Relaxed surfaces of GeC10Si9 (Cm)

Miller indices refer to the conventional cell with roughly a = 26.8 Å, b = 3.1 Å, c = 5.1 Å, beta = 90.0°. A slab's termination, or an adsorbate's site, needn't be the most stable one. Unless it was free, the lattice is the bulk crystal's, which may come from another functional.

A (100) slab (10 C, 1 Ge and 9 Si atoms), relaxed in r2SCAN with the first 8 atoms held:
20
Lattice="3.0895 0 0 0 5.0747 0 0 0 25.4775" pbc="T T F"
Si 0 2.539 10.531
C 0 4.444 10.543
Si 0 0 12.315
C 0 1.906 12.311
Si 1.545 2.538 13.198
C 1.545 4.443 13.196
C 1.545 1.905 14.977
Si 1.545 5.074 14.969
Ge 0 0.116 7.144
C 0 1.92 7.059
Si 1.545 2.51 7.811
C 1.545 4.376 7.892
Si 1.545 0.025 9.685
C 1.545 1.915 9.657
Si 0 2.561 15.835
C 0 4.454 15.842
C 0 1.846 17.668
Si 0 5.023 17.693
Si 1.545 2.65 18.265
C 1.545 4.373 18.406

A (100) slab (10 C, 1 Ge and 9 Si atoms), relaxed in r2SCAN with the first 8 atoms held:
20
Lattice="3.0895 0 0 0 5.0747 0 0 0 25.5239" pbc="T T F"
Si 0 2.559 10.574
C 0 4.431 10.628
Si 0 0.008 12.375
C 0 1.909 12.351
Si 1.545 2.543 13.241
C 1.545 4.448 13.253
Si 1.545 0.004 15.025
C 1.545 1.91 15.021
C 0 1.844 7.098
Si 0 0.122 7.198
Si 1.545 2.503 7.795
C 1.545 4.383 7.76
Ge 1.545 0.047 9.69
C 1.545 2.003 9.671
Si 0 2.565 15.881
C 0 4.459 15.896
C 0 1.851 17.716
Si 0 5.027 17.747
Si 1.545 2.655 18.314
C 1.545 4.377 18.459

A (510) slab (40 C, 4 Ge and 36 Si atoms), relaxed in r2SCAN with the first 40 atoms held:
80
Lattice="5.0747 0 0 0.0041 15.4484 0 0 0 22.8718" pbc="T T F"
C 4.443 2.32 9.649
C 4.438 5.37 9.626
Si 2.538 2.333 9.656
Si 2.548 5.412 9.65
Si 2.559 8.536 9.67
C 4.431 8.583 9.697
Si 2.543 11.619 9.666
C 4.448 11.629 9.672
Si 2.542 14.7 9.661
C 4.448 14.699 9.66
Si 5.074 0.786 10.547
Si 0.004 3.853 10.534
C 1.905 3.877 10.548
C 1.905 0.793 10.551
Ge 0.021 6.977 10.553
C 1.989 6.972 10.551
Si 0.008 10.096 10.571
C 1.909 10.075 10.558
Si 0.004 13.163 10.557
C 1.91 13.16 10.555
Si 2.538 0.788 12.332
C 4.443 0.775 12.324
C 4.438 3.825 12.301
Si 2.548 3.867 12.326
Si 2.559 6.992 12.346
Si 2.543 10.074 12.341
C 4.448 10.084 12.347
Si 2.542 13.156 12.337
C 4.448 13.154 12.336
C 4.431 7.038 12.373
Si 0.004 2.308 13.209
C 1.905 2.332 13.223
Ge 0.021 5.432 13.229
C 1.989 5.427 13.226
C 1.909 8.53 13.234
Si 0.008 8.551 13.246
Si 0.004 11.618 13.233
C 1.91 11.615 13.231
C 1.909 14.696 13.226
Si 5.078 14.689 13.222
C 4.364 6.914 7.044
C 4.363 10.144 7.021
C 4.358 0.789 7.085
C 4.36 3.859 7.074
C 4.361 13.173 7.097
Si 2.637 0.791 7.233
Si 2.639 3.872 7.227
Si 2.65 6.954 7.221
Si 2.651 10.096 7.215
Si 2.641 13.163 7.24
C 1.83 2.333 7.828
Si 5.008 2.325 7.803
C 1.834 5.419 7.826
Si 5.016 5.394 7.79
C 1.916 8.526 7.826
Ge 5.032 8.537 7.769
C 1.835 11.621 7.841
Si 5.015 11.639 7.813
C 1.833 14.703 7.836
Si 5.012 14.706 7.815
C 4.367 2.287 15.022
C 4.372 14.683 15.048
Si 2.485 2.316 15.066
Si 2.493 5.45 15.103
C 4.36 5.478 15.137
Si 2.478 8.53 15.085
C 4.374 8.543 15.07
Si 2.477 11.615 15.079
C 4.373 11.616 15.059
Si 2.476 14.695 15.075
Si 0.103 0.769 15.639
Si 0.107 7.01 15.681
Si 0.106 10.081 15.662
Si 0.106 13.152 15.653
C 1.823 0.786 15.797
Ge 0.096 3.868 15.791
C 1.902 3.876 15.799
C 1.827 6.991 15.806
C 1.828 10.074 15.798
C 1.827 13.155 15.796

A (310) slab (40 C, 4 Ge and 36 Si atoms), relaxed in r2SCAN with the first 28 atoms held:
80
Lattice="5.0747 0 0 0.0041 14.1588 0 0 0 25.5746" pbc="T T F"
C 1.906 2.896 11.039
Si 5.075 2.9 11.041
Si 2.559 12.347 11.044
C 4.431 12.398 11.061
C 4.438 9.23 11.598
Si 2.548 9.276 11.614
Si 0.008 14.049 11.633
C 1.909 14.027 11.625
C 4.443 6.239 12.197
Si 2.538 6.253 12.202
Ge 0.021 10.983 12.206
C 1.989 10.978 12.204
Si 2.538 3.229 12.789
C 4.443 3.227 12.789
Si 0.004 7.912 12.777
C 1.905 7.938 12.786
Si 2.539 0.203 13.376
C 4.444 0.215 13.38
C 1.905 4.91 13.372
Si 5.074 4.902 13.369
C 1.906 1.885 13.959
Si 5.075 1.889 13.96
Si 2.559 11.336 13.963
C 4.431 11.387 13.981
C 4.438 8.218 14.518
Si 2.548 8.265 14.534
C 1.909 13.015 14.545
Si 0.008 13.038 14.552
C 4.346 5.268 7.009
Si 2.618 5.353 7.219
C 4.371 2.255 7.64
C 1.808 6.891 7.594
Si 0.074 6.693 7.703
Si 2.65 2.275 7.792
Si 5.025 3.895 8.045
C 1.848 3.897 8.07
C 4.376 13.431 8.14
Si 2.664 13.422 8.345
Si 5.028 0.888 8.638
C 1.848 0.876 8.681
C 4.379 10.258 8.773
Si 2.661 10.329 8.954
C 1.928 11.992 9.233
Ge 5.043 11.993 9.176
Si 2.516 7.287 9.252
C 4.41 7.28 9.288
Si 5.051 8.946 9.829
C 4.45 4.245 9.873
Si 2.55 4.255 9.89
C 1.866 8.948 9.861
Si 2.56 1.219 10.484
C 4.454 1.223 10.466
C 1.903 5.934 10.459
Si 5.071 5.91 10.46
Si 2.534 5.248 15.113
C 4.44 5.221 15.114
Ge 0.038 9.963 15.13
C 2.001 9.964 15.126
Si 2.508 2.196 15.736
C 4.401 2.222 15.711
Si 0.014 6.895 15.69
C 1.911 6.921 15.704
C 1.871 3.869 16.281
Si 5.051 3.87 16.318
C 4.385 13.373 16.348
Si 2.488 13.362 16.363
Si 0.112 0.842 16.62
C 1.838 0.858 16.77
Si 2.508 10.34 16.966
C 4.374 10.374 16.99
Si 0.119 11.982 17.234
C 1.839 11.985 17.362
C 4.385 7.219 17.501
Si 2.501 7.26 17.533
Si 2.613 4.457 17.867
Ge 0.106 8.917 17.943
C 4.345 4.244 17.984
C 1.915 8.929 17.953
Si 0.082 5.779 18.355
C 1.808 5.884 18.562

A (110) slab (40 C, 4 Ge and 36 Si atoms), relaxed in r2SCAN with the first 32 atoms held:
80
Lattice="5.0747 0 0 0.0041 13.4678 0 0 0 25.7641" pbc="T T F"
Si 2.538 6.584 10.631
C 4.443 6.582 10.631
Si 5.074 8.343 10.834
C 1.905 8.351 10.835
C 4.438 11.829 11.237
Si 2.548 11.878 11.242
Ge 0.016 0.205 11.449
C 1.985 0.2 11.449
Si 2.539 3.758 11.86
C 4.444 3.769 11.861
C 1.906 5.525 12.064
Si 5.075 5.529 12.064
C 4.443 9.04 12.47
Si 2.538 9.055 12.471
Si 0.004 10.798 12.673
C 1.905 10.826 12.676
Si 2.555 0.931 13.088
C 4.427 0.984 13.094
Si 0.004 2.72 13.295
C 1.905 2.696 13.292
Si 2.538 6.229 13.7
C 4.443 6.227 13.7
C 1.905 7.997 13.904
Si 5.074 7.989 13.903
Si 2.548 11.524 14.311
C 4.438 11.475 14.306
Ge 0.021 13.319 14.519
C 1.989 13.313 14.518
Si 2.539 3.403 14.929
C 4.444 3.415 14.93
C 1.906 5.171 15.133
Si 5.075 5.175 15.133
C 4.35 1.713 6.87
Si 2.636 1.806 7.14
C 1.811 3.376 7.221
Si 0.075 3.231 7.337
C 4.353 6.962 7.623
Si 2.619 7.084 7.81
C 1.816 8.674 7.829
Si 0.081 8.511 7.975
Ge 5.052 0.52 8.229
C 4.384 12.21 8.237
C 1.938 0.538 8.302
Si 2.666 12.325 8.408
Si 2.516 4.119 8.754
C 4.411 4.137 8.775
C 1.874 5.86 8.981
Si 5.051 5.883 8.953
Si 2.517 9.419 9.368
C 4.413 9.426 9.398
C 1.872 11.176 9.601
Si 5.056 11.171 9.568
Si 2.562 1.299 10.02
C 4.436 1.33 9.984
C 1.903 3.057 10.227
Si 5.075 3.062 10.225
Si 2.537 8.707 15.53
C 4.443 8.682 15.538
Si 0.016 10.44 15.735
C 1.912 10.469 15.746
Si 2.529 0.562 16.204
C 4.396 0.631 16.203
C 1.873 2.313 16.37
Si 5.055 2.357 16.405
Si 2.516 5.872 16.806
C 4.412 5.892 16.781
C 1.875 7.619 16.975
Si 5.054 7.626 17.01
C 4.392 11.15 17.435
Si 2.506 11.196 17.459
Ge 0.112 12.902 17.473
C 1.926 12.919 17.509
Si 2.618 3.243 17.788
C 4.353 3.092 17.948
Si 0.081 4.678 17.958
C 1.816 4.794 18.135
Si 2.62 8.537 18.396
C 4.352 8.354 18.557
Si 0.089 9.931 18.584
C 1.815 10.08 18.764

A (100) slab (20 C, 2 Ge and 18 Si atoms), relaxed in r2SCAN with the first 24 atoms held:
40
Lattice="3.0895 0 0 0 5.0747 0 0 0 38.8564" pbc="T T F"
Si 0 0 12.315
C 0 1.906 12.311
Si 1.545 2.538 13.198
C 1.545 4.443 13.196
C 1.545 1.905 14.977
Si 1.545 5.074 14.969
C 0 4.443 15.849
Si 0 2.538 15.864
Si 0 0.004 17.619
C 0 1.905 17.647
Si 1.545 2.548 18.528
C 1.545 4.438 18.479
Ge 1.545 0.021 20.334
C 1.545 1.989 20.329
Si 0 2.559 21.243
C 0 4.431 21.297
Si 0 0.008 23.044
C 0 1.909 23.02
Si 1.545 2.543 23.91
C 1.545 4.448 23.922
Si 1.545 0.004 25.694
C 1.545 1.91 25.69
Si 0 2.542 26.577
C 0 4.448 26.575
Ge 0 0.106 7.137
C 0 1.91 7.052
Si 1.545 2.501 7.804
C 1.545 4.366 7.884
C 1.545 1.905 9.65
Si 1.545 0.016 9.677
Si 0 2.527 10.525
C 0 4.437 10.533
C 0 1.901 28.361
Si 0 5.064 28.36
Si 1.545 2.554 29.22
C 1.545 4.447 29.231
C 1.545 1.839 31.054
Si 1.545 5.015 31.082
Si 0 2.642 31.651
C 0 4.365 31.794
